Relaxed crystal structures

LuMg2Ir (Cmcm), relaxed in r2SCAN:
{"group": "Cmcm", "cell": {"a": 4.145, "b": 9.519, "c": 8.369}, "sites": [["Lu", "4c", 0, 0.0548, 0.25], ["Mg", "8f", 0, 0.3431, 0.0595], ["Ir", "4c", 0, 0.7545, 0.25]]}

Mg3Ir2In2 (R-3m), relaxed in r2SCAN:
{"group": "R-3m", "cell": {"a": 4.606, "c": 21.385}, "sites": [["Mg", "3a", 0, 0, 0], ["Mg", "6c", 0, 0, 0.1359], ["Ir", "6c", 0, 0, 0.261], ["In", "6c", 0, 0, 0.3971]]}

Mg3Ir2In2 (P63/mmc), relaxed in r2SCAN:
{"group": "P6_3/mmc", "cell": {"a": 8.433, "c": 8.477}, "sites": [["Mg", "12k", 0.1931, 0.3862, 0.939], ["Ir", "2d", "1/3", "2/3", 0.75], ["Ir", "6h", 0.1234, 0.2468, 0.25], ["In", "2a", 0, 0, 0], ["In", "6h", 0.4696, 0.9392, 0.25]]}

MgIrSn (Pnma), relaxed in r2SCAN:
{"group": "Pnma", "cell": {"a": 8.741, "b": 4.476, "c": 6.335}, "sites": [["Mg", "4c", -0.1248, 0.25, 0.2286], ["Ir", "4c", 0.1173, 0.25, 0.5184], ["Sn", "4c", 0.3446, 0.25, 0.7881]]}

CaIrSn (Pnma), relaxed in r2SCAN:
{"group": "Pnma", "cell": {"a": 7.584, "b": 4.663, "c": 7.437}, "sites": [["Ca", "4c", -0.0168, 0.25, 0.189], ["Ir", "4c", 0.1539, 0.25, 0.5666], ["Sn", "4c", 0.3042, 0.25, 0.8912]]}
